Relaxed structures: amorphous SiO2/HfO2 with an oxide layer of 75% U and 25% Nd

Each slab has the added oxide between SiO2 below and HfO2 above. Learned potentials melted, quenched and relaxed it. DFT then relaxed only its middle, for up to 12 steps.

A slab (Hf24Nd2O117Si24U6), relaxed in r2SCAN:
173
Lattice="10.5 0 0 0 10.5 0 0 0 30" pbc="T T F"
O 2.104 0.169 5.242
O 1.002 2.716 5.179
O 2.278 7.878 5.201
O 9.487 4.816 5.297
O 1.642 5.239 5.308
O 3.65 2.209 5.444
O 10.461 9.365 5.504
Si 0.465 4.179 5.721
Si 2.14 1.703 5.794
Si 1.547 9.244 5.783
O 7.857 9.764 5.85
O 6.905 5.936 5.945
O 4.192 6.049 5.886
Si 2.596 6.413 5.906
O 9.032 7.354 5.887
O 5.622 3.816 6.043
O 6.033 1.217 6.216
Si 8.516 5.862 6.158
Si 9.152 8.893 6.316
Si 4.952 2.414 6.392
Si 5.515 5.344 6.559
Si 6.982 0.121 6.918
O 0.287 3.91 7.312
O 2.01 1.713 7.43
O 1.738 9.137 7.386
O 2.138 6.531 7.461
O 8.753 5.523 7.722
O 6.092 9.52 7.748
O 8.085 0.843 7.902
O 4.447 2.524 7.943
O 9.304 9.105 7.951
O 5.449 5.414 8.195
O 3.814 0.083 8.31
Si 2.284 7.912 8.283
Si 9.769 4.477 8.412
Si 3.244 1.565 8.472
O 3.886 8.082 8.532
Si 4.805 9.402 8.719
Si 9.057 10.427 8.861
O 8.939 3.234 9.03
O 10.415 0.685 9.353
O 10.424 5.269 9.672
O 1.549 7.72 9.67
O 2.375 1.89 9.801
Si 5.521 5.103 9.801
O 6.7 4.02 10.16
O 8.23 9.951 10.166
O 4.08 4.544 10.319
O 5.128 9.498 10.309
Si 1.148 0.984 10.384
Si 8.089 3.252 10.396
O 5.996 6.457 10.595
O 1.936 10.114 10.696
O 7.8 1.807 10.984
Si 1.691 8.565 11.026
Si 0.038 4.95 11.258
O 1.541 4.37 11.433
Si 7.922 0.286 11.52
O 9.141 3.957 11.496
O 0.118 8.52 11.501
Si 3.18 4.173 11.663
O 0.542 1.638 11.763
Si 5.199 9.612 11.92
O 3.442 2.597 12.023
Si 6.62 6.944 12.022
O 7.962 7.861 11.988
O 2.679 7.979 12.079
O 6.538 10.438 12.251
O 10.07 5.98 12.419
O 5.438 8.067 12.577
O 4.027 10.499 12.616
O 9.054 10.463 12.631
O 3.644 5.13 12.838
O 7.008 5.676 12.947
Si 3.635 1.509 13.203
U 9.693 8.21 13.167
O 8.427 2.411 13.633
Hf 8.527 4.461 13.649
U 10.387 1.524 13.743
Nd 3.489 7.032 13.88
O 2.256 1.421 14.121
O 0.066 3.827 14.119
O 4.747 2.042 14.223
O 0.411 9.805 14.174
O 0.895 7.337 14.453
O 8.607 8.323 14.706
O 9.231 5.806 15.105
O 7.394 4.076 15.349
O 2.49 5.446 15.439
O 9.972 1.418 15.499
Nd 6.471 1.97 15.604
O 2.975 8.668 15.623
U 0.653 5.269 15.654
O 7.094 10.225 15.957
O 6.693 6.945 16.143
U 1.192 8.988 16.091
O 4.39 0.659 16.393
U 3.095 1.928 16.391
O 1.716 3.202 16.483
O 4.808 3.38 16.717
U 7.728 8.632 16.742
Hf 7.808 5.386 16.777
O 0.738 6.986 16.949
O 1.667 0.251 17.011
O 9.92 9.451 17.052
O 9.75 4.48 17.261
O 8.717 7.083 17.655
O 6.726 4.91 18.439
O 6.502 1.989 18.469
O 3.514 2.078 18.509
O 6.774 8.943 18.477
Hf 5.165 3.401 18.676
O 1.494 8.777 18.696
O 1.429 5.342 18.809
O 0.79 1.897 18.949
Hf 0.116 10.442 18.916
Hf 0.129 7.092 18.952
Hf 0.026 3.804 19.132
O 8.775 0.457 19.423
O 9.556 8.634 19.745
O 9.49 5.653 19.804
O 8.825 3.297 20.024
O 3.793 3.869 20.15
O 3.743 7.142 20.126
Hf 2.496 1.789 20.242
Hf 7.487 1.759 20.192
O 3.586 0.098 20.314
Hf 7.629 5.186 20.297
Hf 7.642 8.925 20.264
Hf 2.673 5.49 20.387
Hf 2.718 8.838 20.353
O 1.101 0.051 20.726
O 6.372 3.558 20.733
O 6.89 7.06 20.696
O 6.561 0.044 20.843
O 1.24 3.633 20.81
O 1.208 7.119 20.786
O 2.404 1.833 22.428
O 7.651 1.828 22.416
O 2.407 5.33 22.434
O 7.654 5.335 22.418
O 2.404 8.825 22.427
O 7.652 8.827 22.422
O 5.124 1.821 22.616
O 10.379 1.831 22.617
O 5.129 5.324 22.625
O 10.38 5.327 22.622
O 5.128 8.821 22.622
O 10.379 8.829 22.616
Hf 0.995 0.078 22.907
Hf 6.242 0.074 22.905
Hf 0.997 3.579 22.916
Hf 6.24 3.573 22.9
Hf 0.998 7.078 22.913
Hf 6.246 7.074 22.91
Hf 3.66 1.82 24.012
Hf 8.907 1.828 24.001
Hf 3.663 5.321 24.018
Hf 8.907 5.327 24.005
Hf 3.66 8.82 24.013
Hf 8.91 8.828 24.004
O 2.368 0.077 24.379
O 4.811 0.07 24.438
O 7.616 0.084 24.374
O 10.057 0.078 24.43
O 2.368 3.573 24.391
O 4.811 3.568 24.435
O 7.615 3.58 24.367
O 10.055 3.577 24.437
O 2.368 7.08 24.39
O 4.811 7.07 24.44
O 7.617 7.079 24.384
O 10.057 7.08 24.431

A slab (Hf24Nd2O117Si24U6), relaxed in r2SCAN:
173
Lattice="10.5 0 0 0 10.5 0 0 0 30" pbc="T T F"
O 3.56 4.599 5.099
O 1.228 3.155 5.302
O 5.62 2.829 5.426
O 6.222 5.467 5.354
O 1.014 5.761 5.452
O 0.452 0.403 5.697
Si 5.069 4.354 5.746
O 6.392 0.08 5.81
Si 2.032 4.522 5.751
O 8.871 6.285 5.767
O 6.923 8.059 5.875
O 0.21 8.219 5.957
Si 7.275 6.494 6.108
Si 0.953 1.858 6.263
Si 10.4 6.647 6.253
Si 6.131 1.59 6.378
Si 10.399 9.663 6.63
Si 7.186 9.444 6.689
O 8.786 9.761 6.8
O 2.431 1.623 6.873
O 7.603 1.926 6.937
O 10.278 2.245 7.317
O 4.848 4.446 7.353
O 2.263 4.556 7.363
O 5.017 1.381 7.531
O 8.531 4.134 7.693
O 7.056 6.276 7.7
Si 8.781 2.547 7.824
O 0.083 6.417 7.864
Si 3.51 1.493 8.065
O 0.661 9.747 8.075
O 6.623 9.384 8.225
Si 3.548 4.322 8.322
Si 7.683 5.137 8.631
O 2.558 8.059 8.807
O 3.064 0.186 8.874
O 3.448 2.837 8.969
Si 1.923 9.542 9.062
O 8.897 2.216 9.449
O 6.587 4.137 9.414
O 3.503 5.525 9.39
Si 10.182 6.56 9.416
Si 6.597 10.201 9.649
O 6.349 1.326 9.742
O 8.833 5.655 9.686
O 9.616 8.032 9.76
Si 2.675 6.828 9.888
O 1.114 6.37 10.212
O 8.074 10.064 10.297
Si 6.311 2.835 10.408
O 5.511 9.296 10.41
O 1.358 9.611 10.562
Si 8.846 8.807 10.94
Si 9.088 2.594 11.033
O 3.606 7.441 11.078
O 4.906 2.847 11.177
O 10.317 3.638 11.217
O 7.551 3.052 11.508
Si 4.445 8.78 11.494
O 7.746 7.949 11.755
O 2.439 3.696 11.923
O 3.526 9.984 11.916
O 9.374 1.441 12.149
O 9.89 9.242 12.082
Si 0.988 9.52 12.123
Si 3.876 3.104 12.436
Si 0.908 3.972 12.43
O 1.119 0.451 12.943
O 5.341 8.417 12.871
O 0.675 5.416 13.023
O 4.783 4.342 13.112
O 1.635 8.515 13.197
Si 10.401 1.43 13.423
O 7.093 5.92 13.403
O 3.709 1.917 13.475
O 0.535 2.892 13.617
U 7.132 8.109 13.75
U 6.536 4.252 14.118
Nd 3.298 10.248 14.094
O 8.898 7.89 14.245
O 7.147 10.063 14.504
Nd 0.693 6.963 14.564
O 9.722 0.983 14.834
O 5.902 2.579 14.767
O 3.906 8.014 15
O 5.091 5.387 15.481
O 7.93 4.234 15.589
O 1.842 0.593 15.786
Hf 8.211 0.341 15.95
O 2.33 5.828 16.023
O 6.58 7.519 15.976
O 4.833 0.328 16.068
U 4.397 6.875 16.43
O 1.49 8.4 16.445
O 9.643 7.194 16.59
O 7.289 1.923 16.771
U 5.055 2.002 16.752
O 2.821 2.903 16.779
O 0.086 3.738 16.851
O 8.462 9.363 17.156
U 1.308 1.522 17.319
Hf 8.669 3.613 17.448
O 5.267 3.734 17.421
Hf 1.789 4.687 17.477
Hf 7.8 7.46 17.575
O 4.112 8.441 17.587
U 0.355 8.224 17.92
O 0.451 10.422 18.031
O 9.441 1.83 18.211
O 8.507 5.476 18.178
O 0.726 6.062 18.494
O 3.061 0.692 18.605
O 5.681 0.935 18.612
O 3.369 5.514 18.642
O 6.049 6.395 18.554
O 1.528 2.812 19.057
Hf 4.557 9.709 19.078
O 9.334 7.794 19.191
O 6.498 8.867 19.19
Hf 5.219 4.64 19.315
O 1.91 8.369 19.374
O 6.85 3.446 19.486
O 9.585 3.793 19.99
Hf 9.629 5.766 19.984
Hf 9.733 1.867 20.226
O 4.321 3.076 20.235
Hf 2.76 1.758 20.348
Hf 2.698 6.827 20.267
Hf 6.178 1.824 20.355
Hf 6.167 7.376 20.441
O 4.296 8.278 20.46
O 4.448 0.546 20.85
O 7.977 0.997 20.785
O 0.934 0.939 20.859
O 1.013 5.91 20.934
O 4.641 5.851 20.863
O 7.801 6.113 20.853
O 2.693 1.941 22.519
O 6.196 1.945 22.516
O 9.687 1.948 22.52
O 2.709 7.191 22.512
O 6.203 7.194 22.512
O 9.695 7.195 22.518
O 2.702 4.663 22.711
O 6.202 4.666 22.714
O 9.701 4.669 22.721
O 2.698 9.915 22.708
O 6.202 9.919 22.707
O 9.7 9.918 22.71
Hf 0.949 0.531 23.001
Hf 4.45 0.533 22.996
Hf 7.95 0.537 22.999
Hf 0.954 5.779 23.001
Hf 4.453 5.782 22.998
Hf 7.95 5.785 23.004
Hf 2.699 3.195 24.104
Hf 6.198 3.195 24.104
Hf 9.697 3.196 24.108
Hf 2.704 8.444 24.096
Hf 6.203 8.447 24.096
Hf 9.701 8.448 24.101
O 0.943 1.899 24.474
O 4.449 1.901 24.471
O 7.943 1.903 24.477
O 0.953 4.341 24.534
O 4.448 4.345 24.529
O 7.948 4.346 24.533
O 0.959 7.15 24.468
O 4.457 7.152 24.469
O 7.947 7.154 24.476
O 0.951 9.591 24.527
O 4.451 9.594 24.521
O 7.953 9.597 24.524

A slab (Hf24Nd2O117Si24U6), relaxed in r2SCAN:
173
Lattice="10.5 0 0 0 10.5 0 0 0 30" pbc="T T F"
O 8.038 7.598 5.288
O 9.515 9.741 5.311
O 1.297 8.131 5.374
O 1.598 0.231 5.538
O 1.614 5.299 5.491
O 8.597 4.931 5.674
O 2.584 2.646 5.788
O 6.602 9.758 5.767
Si 8.099 9.102 5.918
Si 0.568 9.525 5.872
O 4.185 0.449 6.249
Si 1.216 6.733 6.215
O 0.085 3.268 6.286
Si 1.607 3.85 6.296
Si 8.619 6.443 6.252
Si 2.69 1.112 6.371
Si 9.147 3.828 6.75
O 10.165 6.702 6.654
O 7.977 2.748 6.916
Si 5.559 10.349 6.907
O 2.138 6.81 7.55
O 8.351 9.051 7.53
O 0.426 9.484 7.498
O 7.773 6.522 7.625
O 6.371 1.012 7.654
O 2.039 4.202 7.814
O 2.243 1.185 7.94
O 9.152 0.88 8.116
Si 7.746 1.691 8.111
O 5.19 9.317 8.139
O 9.245 4.48 8.258
Si 9.56 9.828 8.286
Si 2.451 5.575 8.562
Si 8.066 5.465 8.806
O 4.051 5.562 8.808
O 6.657 4.666 8.885
Si 2.659 1.206 9.5
O 6.087 7.085 9.457
Si 5.533 8.579 9.509
Si 5.463 5.582 9.555
O 4.29 1.496 9.688
O 7.362 2.021 9.661
O 9.44 9.333 9.81
O 2.275 10.172 9.878
O 1.686 5.753 9.953
O 6.686 9.532 10.25
O 8.493 5.899 10.321
O 4.165 8.431 10.319
O 1.681 2.135 10.404
Si 8.224 9.344 10.873
Si 3.097 9.408 11.017
U 5.954 1.462 11.106
O 5.272 5.236 11.126
Si 1.316 5.6 11.529
O 3.92 0.061 11.813
O 8.306 0.157 11.797
O 0.734 4.115 11.799
Si 8.923 6.533 11.774
O 0.04 6.573 11.834
O 8.267 8.03 11.758
Si 1.075 2.538 11.887
O 6.845 3.233 11.915
O 2.078 8.586 11.934
O 4.475 2.822 11.982
Si 5.503 4.081 12.246
O 10.235 1.718 12.35
O 2.656 5.929 12.405
O 5.963 0.792 12.893
O 4.738 8.124 12.851
Si 9.45 0.452 13.008
O 2.157 2.267 13.012
O 10.43 9.637 13.018
O 8.312 5.963 13.165
Si 1.389 9.035 13.347
Hf 3.64 1.111 13.531
O 5.336 4.847 13.663
U 4.09 6.747 13.797
O 2.342 10.137 14.007
O 1.471 7.69 14.277
O 8.621 0.471 14.367
O 4.603 2.648 14.637
O 6.313 7.125 14.571
Si 7.863 6.525 14.679
Nd 6.761 9.602 14.767
O 3.235 5.57 15.113
O 4.621 0.118 15.151
O 8.614 7.887 15.185
O 2.343 1.661 15.575
O 8.157 5.26 15.682
O 3.657 8.074 15.792
U 4.861 3.945 15.914
U 1.991 7.36 16.37
O 6.633 3.042 16.537
U 3.148 0.411 16.633
O 5.41 5.532 16.686
O 1.226 9.248 16.665
O 0.338 6.536 16.859
O 10.213 2.542 16.981
Hf 8.47 3.78 17.012
O 7.085 9.613 17.016
Nd 9.384 8.933 17.138
O 4.422 2.107 17.26
O 4.147 10.003 17.96
O 2.049 0.999 18.497
O 8.108 2.348 18.531
O 2.184 7.179 18.507
O 4.579 4.254 18.615
O 9.701 4.443 18.55
O 7.161 4.531 18.564
O 7.247 7.467 18.643
Hf 5.893 2.563 18.696
O 4.709 7.639 18.668
Hf 6.038 9.212 18.73
U 0.391 2.299 18.841
O 1.707 4.138 18.766
O 9.79 0.435 18.961
Hf 5.708 5.95 19.001
O 6.349 0.67 19.142
Hf 0.519 5.995 19.116
O 9.958 7.806 19.053
Hf 8.167 0.919 20.107
O 4.297 2.273 20.128
Hf 3.204 0.494 20.247
Hf 3.196 4.079 20.169
Hf 8.377 4.167 20.221
Hf 3.261 7.731 20.212
Hf 8.42 7.482 20.272
O 7.517 9.389 20.445
O 4.524 9.453 20.41
O 9.65 2.521 20.531
O 4.298 5.889 20.482
O 1.774 2.349 20.642
O 9.594 5.815 20.602
O 6.974 2.625 20.712
O 7.02 5.902 20.688
O 1.788 5.97 20.695
O 1.952 9.392 20.653
O 2.968 0.682 22.328
O 8.219 0.682 22.333
O 2.966 4.182 22.331
O 8.218 4.182 22.334
O 2.969 7.682 22.327
O 8.22 7.681 22.333
O 0.44 0.682 22.521
O 5.691 0.682 22.525
O 0.438 4.183 22.525
O 5.688 4.18 22.524
O 0.44 7.683 22.524
O 5.692 7.681 22.524
Hf 1.554 2.433 22.812
Hf 6.806 2.432 22.817
Hf 1.554 5.934 22.811
Hf 6.805 5.93 22.815
Hf 1.556 9.432 22.809
Hf 6.806 9.431 22.814
Hf 4.218 0.68 23.914
Hf 9.471 0.68 23.916
Hf 4.217 4.179 23.915
Hf 9.469 4.181 23.919
Hf 4.219 7.681 23.912
Hf 9.469 7.682 23.917
O 0.117 2.43 24.338
O 2.923 2.434 24.287
O 5.365 2.431 24.342
O 8.175 2.434 24.292
O 0.116 5.932 24.34
O 2.922 5.936 24.286
O 5.363 5.93 24.337
O 8.173 5.933 24.291
O 0.117 9.432 24.337
O 2.924 9.435 24.284
O 5.365 9.43 24.337
O 8.174 9.434 24.29

A slab (Hf24Nd2O117Si24U6), relaxed in r2SCAN:
173
Lattice="10.5 0 0 0 10.5 0 0 0 30" pbc="T T F"
O 3.55 8.438 5.11
O 6.117 7.909 5.171
O 8.722 7.001 5.343
O 0.806 8.001 5.304
O 2.307 5.9 5.551
Si 2.321 7.546 5.732
O 5.354 0.035 5.769
O 6.654 5.325 5.812
Si 4.986 8.916 5.796
Si 7.18 6.887 5.902
O 6.625 2.439 6.174
Si 10.06 7.42 6.208
O 7.717 10.283 6.638
Si 6.469 0.862 6.694
O 0.992 3.598 6.745
Si 6.401 3.985 6.755
Si 1.484 5.181 6.8
O 0.138 6.085 6.969
O 4.889 4.062 7.324
O 2.421 7.739 7.347
O 9.618 8.591 7.26
O 7.299 7.582 7.388
O 4.834 8.659 7.403
Si 8.091 9.01 7.625
O 7.447 4.266 7.954
O 2.571 5.163 8.025
Si 1.266 2.675 8.08
O 0.709 1.144 8.192
Si 3.432 8.661 8.197
O 2.777 10.134 8.19
O 6.251 1.048 8.319
O 2.889 2.609 8.271
Si 3.678 4.028 8.391
O 7.766 9.539 9.123
O 0.231 3.302 9.249
Si 1.734 0.302 9.255
Si 7.261 0.556 9.544
Si 7.598 4.923 9.452
O 3.79 7.834 9.506
O 8.704 1.381 9.566
O 8.518 6.245 9.665
O 4.083 3.987 9.938
O 0.84 9.656 9.999
Si 9.481 2.681 10.1
O 6.232 5.288 10.237
O 8.29 3.764 10.334
O 2.539 1.04 10.428
O 0.163 7.332 10.727
O 6.387 0.761 10.851
Si 4.909 4.831 11.041
Si 9.189 6.796 11.04
Si 3.872 7.658 11.08
Si 0.978 8.634 11.231
O 4.051 6.107 11.496
O 2.473 8.198 11.635
Nd 4.392 1.374 11.69
O 9.979 2.591 11.682
O 5.088 8.518 11.663
O 8.329 7.951 11.805
O 9.386 5.552 12.083
O 5.041 3.792 12.273
O 0.454 9.12 12.685
U 9.312 3.814 13.199
Si 8.132 8.657 13.245
Si 5.128 8.949 13.246
O 8.517 10.256 13.271
O 4.635 10.438 13.359
O 7.492 3.155 13.561
O 6.62 8.575 13.761
O 2.146 1.545 13.882
O 4.118 7.864 13.947
O 6.463 5.656 14.113
O 9.839 2.014 14.399
O 9.07 7.849 14.376
U 5.631 4.129 14.475
Hf 0.586 8.527 14.524
Si 9.011 0.604 14.566
O 9.41 4.952 14.71
O 1.692 6.823 14.679
O 4.801 2.553 14.843
O 3.775 5.327 14.934
Si 3.323 6.878 14.892
O 10.195 10.228 15.248
U 1.51 1.294 15.54
O 2.034 9.507 15.54
O 7.816 0.792 15.627
O 5.201 9.564 15.934
O 2.476 3.179 16.352
U 8.838 6.676 16.447
O 3.405 7.328 16.483
O 3.346 0.806 16.647
O 7.406 5.555 16.684
O 10.303 7.67 16.824
O 7.49 8.326 16.778
O 5.555 3.984 16.861
Nd 2.09 5.281 17.033
Hf 3.479 9.318 16.999
U 6.708 10.193 17.041
O 0.742 1.172 17.245
O 10.218 5.074 17.255
Hf 4.101 2.546 17.361
O 5.883 1.353 17.514
O 5.049 9.435 18.442
Hf 6.104 4.793 18.571
O 3.902 4.265 18.72
Si 9.934 4.354 18.7
O 8.422 3.732 18.797
O 4.999 6.525 18.834
O 2.432 9.526 18.839
O 0.621 3.309 18.925
O 2.073 6.622 18.955
O 7.584 9.681 19.047
O 3.074 1.925 19.083
O 7.471 6.499 19.056
Hf 0.94 1.356 19.349
O 10.435 10.022 19.261
Hf 6.152 8.096 19.5
Hf 0.879 8.241 19.471
O 5.993 3.063 19.721
O 10.095 5.571 19.777
O 9.592 1.552 20.318
U 3.471 6.167 20.477
Hf 7.926 2.757 20.587
Hf 4.073 2.885 20.608
Hf 8.803 10.063 20.591
Hf 8.604 6.434 20.733
O 9.78 8.121 20.671
Hf 3.49 10.016 20.662
O 4.569 8.165 20.764
O 4.623 1.033 21.02
O 2.347 4.584 21.047
O 4.88 4.946 21.017
O 1.882 0.823 21.093
O 2.015 8.149 21.088
O 7.323 0.955 21.181
O 7.591 4.673 21.193
O 7.306 8.106 21.161
O 3.278 2.854 22.783
O 8.527 2.851 22.781
O 3.279 6.343 22.781
O 8.527 6.348 22.781
O 3.281 9.844 22.777
O 8.533 9.845 22.78
O 0.748 2.846 22.972
O 5.998 2.848 22.975
O 0.749 6.345 22.972
O 6 6.346 22.977
O 0.753 9.847 22.979
O 6.004 9.845 22.969
Hf 1.865 1.098 23.262
Hf 7.117 1.098 23.257
Hf 1.868 4.597 23.264
Hf 7.117 4.597 23.263
Hf 1.868 8.095 23.259
Hf 7.12 8.095 23.263
Hf 4.53 2.846 24.368
Hf 9.779 2.847 24.366
Hf 4.53 6.344 24.369
Hf 9.781 6.346 24.366
Hf 4.533 9.844 24.361
Hf 9.78 9.845 24.368
O 3.233 1.099 24.733
O 8.481 1.1 24.734
O 3.235 4.604 24.742
O 8.485 4.604 24.739
O 3.237 8.097 24.731
O 8.487 8.098 24.738
O 0.424 1.098 24.791
O 5.675 1.093 24.782
O 0.428 4.594 24.789
O 5.679 4.593 24.793
O 0.43 8.094 24.789
O 5.68 8.098 24.79

A slab (Hf24Nd2O117Si24U6), relaxed in r2SCAN:
173
Lattice="10.5 0 0 0 10.5 0 0 0 30" pbc="T T F"
O 10.174 3.996 5.094
O 0.719 6.55 5.162
O 10.313 9.225 5.255
O 7.575 3.194 5.396
O 9.475 1.37 5.485
O 2.319 4.42 5.472
O 6.128 1.006 5.572
O 4.923 3.544 5.747
Si 0.816 5 5.726
Si 9.132 2.937 5.802
Si 0.765 8.012 5.865
O 2.261 8.677 5.926
O 4.152 6.164 6.015
Si 10.264 0.127 6.139
Si 6.217 2.586 6.073
O 5.412 8.695 6.148
Si 3.755 4.588 6.245
O 3.888 0.28 6.325
O 1.303 0.606 6.355
Si 5.433 10.312 6.466
Si 2.505 10.096 6.728
Si 4.936 7.294 6.891
O 0.504 5.069 7.324
O 6.242 6.45 7.338
O 9.269 3.171 7.406
O 0.287 7.834 7.41
O 9.679 10.195 7.602
O 6.409 2.52 7.698
O 3.454 4.271 7.809
O 8.171 8.088 7.759
O 6.099 10.469 7.949
Si 9.75 4.507 8.192
O 4.032 7.667 8.195
Si 9.619 8.668 8.16
O 8.523 5.543 8.318
Si 7.463 6.754 8.331
O 2.544 9.824 8.32
Si 6.594 1.3 8.759
Si 3.211 8.637 9.176
Si 3.499 4.446 9.476
O 7.963 1.652 9.623
O 9.765 3.829 9.692
O 9.722 8.393 9.712
O 5.356 1.295 9.801
O 1.937 7.856 9.764
O 7.06 4.028 9.88
O 6.915 6.719 9.863
O 4.789 5.281 10.018
O 2.236 5.303 10.139
O 3.497 3.008 10.176
Si 8.369 3.14 10.261
O 4.235 8.876 10.428
Si 6.328 5.327 10.498
Si 4.042 1.564 10.696
O 2.773 0.611 10.854
Si 1.905 6.702 10.882
Si 9.975 8.247 11.277
O 0.417 6.884 11.571
O 10.48 9.618 11.838
O 8.496 3.278 11.882
Si 4.17 8.302 11.939
O 2.957 7.225 12.041
O 8.507 7.918 11.952
O 6.683 5.252 12.095
O 4.775 1.483 12.198
O 5.546 7.586 12.37
Nd 1.689 0.051 12.752
O 3.656 4.312 12.917
Si 7.801 4.339 12.943
O 3.969 9.587 12.979
Si 5.144 0.294 13.261
O 6.513 9.925 13.308
O 1.784 2.232 13.444
U 7.242 7.827 13.49
O 8.749 5.524 13.555
O 7.091 3.456 14.081
U 3.231 3.221 14.314
O 1.114 8.522 14.26
O 4.913 1.181 14.601
Nd 0.198 6.281 14.694
O 8.675 8.195 14.78
O 6.33 7.531 15.272
O 2.214 4.992 15.391
Hf 6.251 2.42 15.593
O 4.718 3.694 15.633
Si 1.184 9.095 15.759
O 8.441 2.085 15.919
O 2.655 9.741 16.143
O 2.394 2.364 16.151
O 10.492 4.33 16.204
O 8.542 6.047 16.226
O 0.312 10.408 16.21
O 0.678 7.777 16.655
U 7.752 7.566 16.909
O 6.124 0.998 17.031
U 8.956 3.373 17.148
O 6.771 3.7 17.248
Hf 1.877 4.163 17.163
Hf 1.878 0.69 17.289
O 0.673 2.498 18.105
O 6.862 8.913 18.111
O 6.599 6.279 18.188
O 9.207 4.739 18.448
O 1.697 5.865 18.381
O 3.479 1.186 18.545
O 3.517 3.792 18.462
O 9.124 7.37 18.543
Hf 5.4 0.565 18.706
Hf 5.459 4.413 18.691
Hf 0.718 7.664 18.732
O 1.634 9.515 18.742
O 9.508 9.88 18.802
O 4.394 9.279 18.915
O 8.681 2.279 19.039
O 4.307 6.112 19.132
Hf 5.481 7.683 19.424
O 5.646 2.504 19.579
Hf 0.209 2.384 20.1
O 6.922 0.422 20.227
O 6.976 4.542 20.222
U 8.63 5.861 20.218
O 10.494 5.996 20.206
Hf 3.349 2.44 20.294
Hf 2.675 5.632 20.3
O 2.015 7.61 20.349
U 8.463 9.507 20.274
O 1.657 3.789 20.42
Hf 2.922 9.546 20.374
O 1.684 1.108 20.465
O 7.211 7.627 20.524
Hf 7.543 2.463 20.602
O 9.743 8.103 20.938
O 4.239 0.658 20.967
O 9.404 0.931 21.02
O 9.343 3.882 20.975
O 4.194 4.268 20.956
O 4.401 7.968 21.047
O 3.027 2.504 22.602
O 8.278 2.506 22.607
O 3.019 5.99 22.605
O 8.268 5.99 22.607
O 3.026 9.494 22.604
O 8.278 9.494 22.605
O 0.301 2.496 22.797
O 5.552 2.499 22.8
O 0.295 5.992 22.802
O 5.544 5.998 22.806
O 0.302 9.491 22.794
O 5.548 9.495 22.801
Hf 4.437 0.748 23.089
Hf 9.688 0.743 23.087
Hf 4.431 4.247 23.092
Hf 9.678 4.243 23.093
Hf 4.431 7.745 23.093
Hf 9.683 7.741 23.09
Hf 1.769 2.495 24.185
Hf 7.02 2.498 24.189
Hf 1.764 5.99 24.189
Hf 7.015 5.996 24.193
Hf 1.768 9.491 24.185
Hf 7.018 9.495 24.187
O 0.621 0.741 24.612
O 3.059 0.747 24.553
O 5.871 0.747 24.615
O 8.311 0.748 24.554
O 0.614 4.242 24.619
O 3.055 4.244 24.563
O 5.864 4.247 24.621
O 8.305 4.247 24.568
O 0.617 7.744 24.617
O 3.056 7.743 24.56
O 8.308 7.743 24.558
O 5.867 7.75 24.622
